Relaxed surfaces of PdAg2Se (Cmcm)

Miller indices refer to the conventional cell with roughly a = 8.2 Å, b = 6.2 Å, c = 5.8 Å. A slab's termination, or an adsorbate's site, needn't be the most stable one. Unless it was free, the lattice is the bulk crystal's, which may come from another functional.

A (110) slab (8 Ag, 4 Pd and 4 Se atoms), relaxed in r2SCAN:
16
Lattice="5.1313 0 0 0 5.8274 0 0 0 24.3436" pbc="T T F"
Ag 0.574 1.457 7.827
Se 3.102 1.457 7.751
Ag 1.568 4.371 9.262
Pd 3.914 0.021 9.571
Pd 3.914 2.893 9.571
Ag 1.429 1.457 10.4
Se 4.883 4.371 11.243
Ag 3.916 1.457 12.059
Ag 2.376 4.371 12.285
Se 1.41 1.457 13.101
Ag 4.864 4.371 13.944
Pd 2.379 2.935 14.773
Pd 2.379 5.807 14.773
Ag 4.725 1.457 15.082
Ag 0.587 4.371 16.516
Se 3.191 4.371 16.593

A (110) slab with O added as an adsorbate (16 Ag, 1 O, 8 Pd and 8 Se atoms), relaxed in r2SCAN with the first 18 atoms held:
33
Lattice="5.1313 5.8274 0 -5.1313 5.8274 0 0 0 24.3436" pbc="T T F"
Se -2.03 7.284 6.501
Se 3.102 7.284 6.501
Ag 0.574 1.457 6.577
Ag 0.574 7.284 6.577
Ag -3.564 4.371 8.012
Ag 1.568 4.371 8.012
Pd -1.217 2.893 8.321
Pd -1.217 5.848 8.321
Pd 3.914 5.848 8.321
Pd -1.217 8.72 8.321
Ag -3.703 7.284 9.15
Ag 1.429 7.284 9.15
Se -0.249 4.371 9.993
Se -0.249 10.198 9.993
Ag -1.215 1.457 10.809
Ag -1.215 7.284 10.809
Ag -2.755 4.371 11.035
Ag 2.376 4.371 11.035
Se 1.329 7.284 11.754
Se -3.648 7.284 11.99
Ag -0.186 4.326 12.72
Ag -0.186 10.242 12.72
Pd 2.374 5.888 13.397
Pd 2.374 8.681 13.397
Pd 2.405 3.134 13.692
Pd -2.727 5.607 13.692
Ag -0.398 1.457 13.886
Ag -0.19 7.284 13.911
O -2.116 7.284 14.759
Ag 0.568 4.651 15.321
Ag 0.568 9.918 15.321
Se -1.916 3.98 15.352
Se 3.216 4.761 15.352

A (110) slab with O added as an adsorbate (16 Ag, 1 O, 8 Pd and 8 Se atoms), relaxed in r2SCAN with the first 18 atoms held:
33
Lattice="5.1313 5.8274 0 -5.1313 5.8274 0 0 0 24.3436" pbc="T T F"
Se -2.03 7.284 6.501
Se 3.102 7.284 6.501
Ag 0.574 1.457 6.577
Ag 0.574 7.284 6.577
Ag -3.564 4.371 8.012
Ag 1.568 4.371 8.012
Pd -1.217 2.893 8.321
Pd -1.217 5.848 8.321
Pd 3.914 5.848 8.321
Pd -1.217 8.72 8.321
Ag -3.703 7.284 9.15
Ag 1.429 7.284 9.15
Se -0.249 4.371 9.993
Se -0.249 10.198 9.993
Ag -1.215 1.457 10.809
Ag -1.215 7.284 10.809
Ag -2.755 4.371 11.035
Ag 2.376 4.371 11.035
Se -3.706 7.284 11.836
Se 1.365 7.284 11.805
Ag -0.395 4.284 12.694
Ag -0.395 10.285 12.694
Pd 2.291 5.846 13.499
Pd 2.291 8.722 13.499
Pd 2.257 3.016 13.662
Pd -2.874 5.725 13.662
Ag -0.495 7.284 13.779
Ag -0.568 1.457 14.246
O -3.595 7.284 14.839
Ag 0.365 4.552 15.276
Ag 0.365 10.016 15.276
Se -2.145 4.171 15.435
Se 2.987 4.57 15.435

A (110) slab with O2H added as an adsorbate (16 Ag, 1 H, 2 O, 8 Pd and 8 Se atoms), relaxed in r2SCAN with the first 18 atoms held:
35
Lattice="5.1313 5.8274 0 -5.1313 5.8274 0 0 0 24.3436" pbc="T T F"
Se -2.03 7.284 6.501
Se 3.102 7.284 6.501
Ag 0.574 1.457 6.577
Ag 0.574 7.284 6.577
Ag -3.564 4.371 8.012
Ag 1.568 4.371 8.012
Pd -1.217 2.893 8.321
Pd -1.217 5.848 8.321
Pd 3.914 5.848 8.321
Pd -1.217 8.72 8.321
Ag -3.703 7.284 9.15
Ag 1.429 7.284 9.15
Se -0.249 4.371 9.993
Se -0.249 10.198 9.993
Ag -1.215 1.457 10.809
Ag -1.215 7.284 10.809
Ag -2.755 4.371 11.035
Ag 2.376 4.371 11.035
Se 1.324 7.243 11.787
Se -3.712 7.282 11.874
Ag -0.167 4.389 12.826
Ag -0.163 10.262 12.774
Pd 2.503 5.853 13.387
Pd 2.42 8.715 13.358
Pd 2.326 2.993 13.533
Pd -2.742 5.771 13.529
Ag -0.334 1.532 13.907
Ag -0.41 7.406 13.865
Se -1.77 4.2 15.165
Se 3.324 4.476 15.216
Ag 0.76 4.977 15.423
Ag 0.746 9.896 15.356
O -0.217 6.926 16.061
O 0.597 7.912 16.787
H 0.018 8.07 17.544

A (110) slab with O2H added as an adsorbate (16 Ag, 1 H, 2 O, 8 Pd and 8 Se atoms), relaxed in r2SCAN with the first 18 atoms held:
35
Lattice="5.1313 5.8274 0 -5.1313 5.8274 0 0 0 24.3436" pbc="T T F"
Se -2.03 7.284 6.501
Se 3.102 7.284 6.501
Ag 0.574 1.457 6.577
Ag 0.574 7.284 6.577
Ag -3.564 4.371 8.012
Ag 1.568 4.371 8.012
Pd -1.217 2.893 8.321
Pd -1.217 5.848 8.321
Pd 3.914 5.848 8.321
Pd -1.217 8.72 8.321
Ag -3.703 7.284 9.15
Ag 1.429 7.284 9.15
Se -0.249 4.371 9.993
Se -0.249 10.198 9.993
Ag -1.215 1.457 10.809
Ag -1.215 7.284 10.809
Ag -2.755 4.371 11.035
Ag 2.376 4.371 11.035
Se 1.334 7.243 11.784
Se -3.724 7.29 11.859
Ag -0.22 4.382 12.793
Ag -0.203 10.247 12.783
Pd 2.463 5.844 13.415
Pd 2.393 8.721 13.376
Pd 2.3 2.985 13.539
Pd -2.797 5.773 13.524
Ag -0.451 7.362 13.843
Ag -0.36 1.52 13.893
Se -1.847 4.231 15.188
Se 3.276 4.463 15.243
Ag 0.692 4.745 15.403
Ag 0.674 9.89 15.381
O 0.001 6.849 15.979
H 1.788 7.502 16.255
O 0.928 7.79 16.603

A (110) slab with O2H added as an adsorbate (16 Ag, 1 H, 2 O, 8 Pd and 8 Se atoms), relaxed in r2SCAN with the first 18 atoms held:
35
Lattice="5.1313 5.8274 0 -5.1313 5.8274 0 0 0 24.3436" pbc="T T F"
Se -2.03 7.284 6.501
Se 3.102 7.284 6.501
Ag 0.574 1.457 6.577
Ag 0.574 7.284 6.577
Ag -3.564 4.371 8.012
Ag 1.568 4.371 8.012
Pd -1.217 2.893 8.321
Pd -1.217 5.848 8.321
Pd 3.914 5.848 8.321
Pd -1.217 8.72 8.321
Ag -3.703 7.284 9.15
Ag 1.429 7.284 9.15
Se -0.249 4.371 9.993
Se -0.249 10.198 9.993
Ag -1.215 1.457 10.809
Ag -1.215 7.284 10.809
Ag -2.755 4.371 11.035
Ag 2.376 4.371 11.035
Se 1.355 7.284 11.782
Se -3.733 7.284 11.854
Ag -0.179 4.35 12.863
Ag -0.179 10.219 12.863
Pd 2.469 5.841 13.376
Pd 2.469 8.728 13.376
Pd 2.296 2.972 13.534
Pd -2.835 5.769 13.534
Ag -0.496 7.284 13.715
Ag -0.338 1.457 13.91
Se -1.845 4.272 15.204
Se 3.286 4.469 15.204
Ag 0.711 5.082 15.443
Ag 0.711 9.486 15.443
O 0.173 7.284 15.96
H -1.693 7.284 16.382
O -0.903 7.284 16.945

A (110) slab (16 Ag, 8 Pd and 8 Se atoms), relaxed in r2SCAN with the first 18 atoms held:
32
Lattice="5.1313 5.8274 0 -5.1313 5.8274 0 0 0 24.3436" pbc="T T F"
Se -2.03 7.284 6.501
Se 3.102 7.284 6.501
Ag 0.574 1.457 6.577
Ag 0.574 7.284 6.577
Ag -3.564 4.371 8.012
Ag 1.568 4.371 8.012
Pd -1.217 2.893 8.321
Pd -1.217 5.848 8.321
Pd 3.914 5.848 8.321
Pd -1.217 8.72 8.321
Ag -3.703 7.284 9.15
Ag 1.429 7.284 9.15
Se -0.249 4.371 9.993
Se -0.249 10.198 9.993
Ag -1.215 1.457 10.809
Ag -1.215 7.284 10.809
Ag -2.755 4.371 11.035
Ag 2.376 4.371 11.035
Se -3.72 7.289 11.849
Se 1.411 7.287 11.849
Ag -0.286 4.274 12.702
Ag -0.284 10.105 12.703
Pd 2.305 2.955 13.542
Pd -2.71 5.818 13.512
Pd 2.424 5.818 13.512
Pd 2.306 8.78 13.541
Ag -0.418 1.504 13.84
Ag -0.422 7.333 13.833
Ag 0.504 4.809 15.244
Ag 0.505 10.627 15.249
Se -2.009 4.376 15.367
Se 3.122 4.378 15.368
